Relaxed surfaces of Ti3TaN4 (Pm-3m)

Miller indices refer to the conventional cell with roughly a = 4.3 Å. A slab's termination, or an adsorbate's site, needn't be the most stable one. Unless it was free, the lattice is the bulk crystal's, which may come from another functional.

A (100) slab with Cl added as an adsorbate (ClN16Ta4Ti12), relaxed in RPBE with the first 16 atoms held:
33
Lattice="4.3219 4.3219 0 -4.3219 4.3219 0 0 0 21.3829" pbc="T T F"
N 0 0 6.138
N 0 4.322 6.138
N -2.161 2.161 6.16
N 2.161 2.161 6.16
Ti 0 2.161 6.317
Ti -2.161 4.322 6.317
Ti 2.161 4.322 6.317
Ti 0 6.483 6.317
Ta 0 0 8.361
Ti -2.161 2.161 8.361
N 0 2.161 8.361
Ti 2.161 2.161 8.361
N -2.161 4.322 8.361
Ta 0 4.322 8.361
N 2.161 4.322 8.361
N 0 6.483 8.361
Ti 0 2.118 10.544
N -2.161 2.161 10.53
N 2.161 2.161 10.53
Ti -2.204 4.322 10.544
N 0 4.322 10.54
Ti 2.204 4.322 10.544
Ti 0 6.526 10.544
N 0 0 10.556
Ti -2.161 2.161 12.555
Ti 2.161 2.161 12.555
Ta 0 4.322 12.554
N 0 2.18 12.741
N -2.142 4.322 12.741
N 2.142 4.322 12.741
N 0 6.464 12.741
Ta 0 0 12.777
Cl 0 0 15.195

A (100) slab with Cl added as an adsorbate (ClN16Ta4Ti12), relaxed in RPBE with the first 16 atoms held:
33
Lattice="4.3219 4.3219 0 -4.3219 4.3219 0 0 0 21.3829" pbc="T T F"
N 0 2.161 6.1
N -2.161 4.322 6.1
N 2.161 4.322 6.1
N 0 6.483 6.1
Ta 0 0 6.325
Ta 0 4.322 6.325
Ti -2.161 2.161 6.355
Ti 2.161 2.161 6.355
N 0 0 8.361
N -2.161 2.161 8.361
Ti 0 2.161 8.361
N 2.161 2.161 8.361
Ti -2.161 4.322 8.361
N 0 4.322 8.361
Ti 2.161 4.322 8.361
Ti 0 6.483 8.361
Ti -2.138 2.161 10.507
Ti 2.138 2.161 10.507
N -2.161 4.322 10.533
N 2.161 4.322 10.533
N 0 6.483 10.534
Ta 0 0.025 10.567
N 0 2.161 10.573
Ta 0 4.297 10.567
Ti -2.161 4.322 12.594
Ti 2.161 4.322 12.594
Ti 0 6.483 12.57
N 0 4.332 12.723
N -2.145 6.483 12.681
N 2.145 6.483 12.681
N 0 8.633 12.723
Ti 0 2.161 12.883
Cl 0 2.161 15.201

A (100) slab with O added as an adsorbate (N16OTa4Ti12), relaxed in RPBE with the first 16 atoms held:
33
Lattice="4.3219 4.3219 0 -4.3219 4.3219 0 0 0 21.3829" pbc="T T F"
N 0 0 6.138
N 0 4.322 6.138
N -2.161 2.161 6.16
N 2.161 2.161 6.16
Ti 0 2.161 6.317
Ti -2.161 4.322 6.317
Ti 2.161 4.322 6.317
Ti 0 6.483 6.317
Ta 0 0 8.361
Ti -2.161 2.161 8.361
N 0 2.161 8.361
Ti 2.161 2.161 8.361
N -2.161 4.322 8.361
Ta 0 4.322 8.361
N 2.161 4.322 8.361
N 0 6.483 8.361
Ti 0 2.095 10.509
N -2.161 2.161 10.52
N 2.161 2.161 10.52
Ti -2.227 4.322 10.509
Ti 2.227 4.322 10.508
Ti 0 6.549 10.508
N 0 0.001 10.568
N 0.001 4.322 10.561
Ti 2.163 2.163 12.534
Ta 0.004 4.325 12.541
Ti 2.16 6.482 12.534
N 0.002 2.172 12.727
N -2.15 4.323 12.727
N 2.157 4.323 12.727
N 0.002 6.477 12.727
Ta -4.316 4.326 13.168
O 0.005 0.004 14.912

A (100) slab with O added as an adsorbate (N16OTa4Ti12), relaxed in RPBE with the first 16 atoms held:
33
Lattice="4.3219 4.3219 0 -4.3219 4.3219 0 0 0 21.3829" pbc="T T F"
N 0 2.161 6.1
N -2.161 4.322 6.1
N 2.161 4.322 6.1
N 0 6.483 6.1
Ta 0 0 6.325
Ta 0 4.322 6.325
Ti -2.161 2.161 6.355
Ti 2.161 2.161 6.355
N 0 0 8.361
N -2.161 2.161 8.361
Ti 0 2.161 8.361
N 2.161 2.161 8.361
Ti -2.161 4.322 8.361
N 0 4.322 8.361
Ti 2.161 4.322 8.361
Ti 0 6.483 8.361
N 0 2.161 10.529
Ti 2.161 2.199 10.517
N 2.161 4.322 10.532
Ti 2.161 6.444 10.517
N 0 6.483 10.529
N -2.161 4.322 10.562
Ta 0.048 4.322 10.559
Ta 4.274 4.322 10.559
Ti 0 2.161 12.584
Ti -2.161 4.322 12.582
Ti 0 6.483 12.584
N -2.161 2.19 12.695
N -4.312 4.322 12.703
N -0.01 4.322 12.703
N -2.161 6.454 12.695
Ti 2.161 4.322 13.254
O 2.161 4.322 14.892
